Relaxed crystal structures

CuPd2O3 (Cccm), relaxed in r2SCAN+U:
{"group": "Cccm", "cell": {"a": 4.245, "b": 12.719, "c": 5.286}, "sites": [["Cu", "4e", 0.25, 0.25, 0], ["Pd", "8l", 0.7468, 0.4138, 0], ["O", "8h", 0, 0.173, 0.25], ["O", "4b", 0, 0.5, 0.25]]}
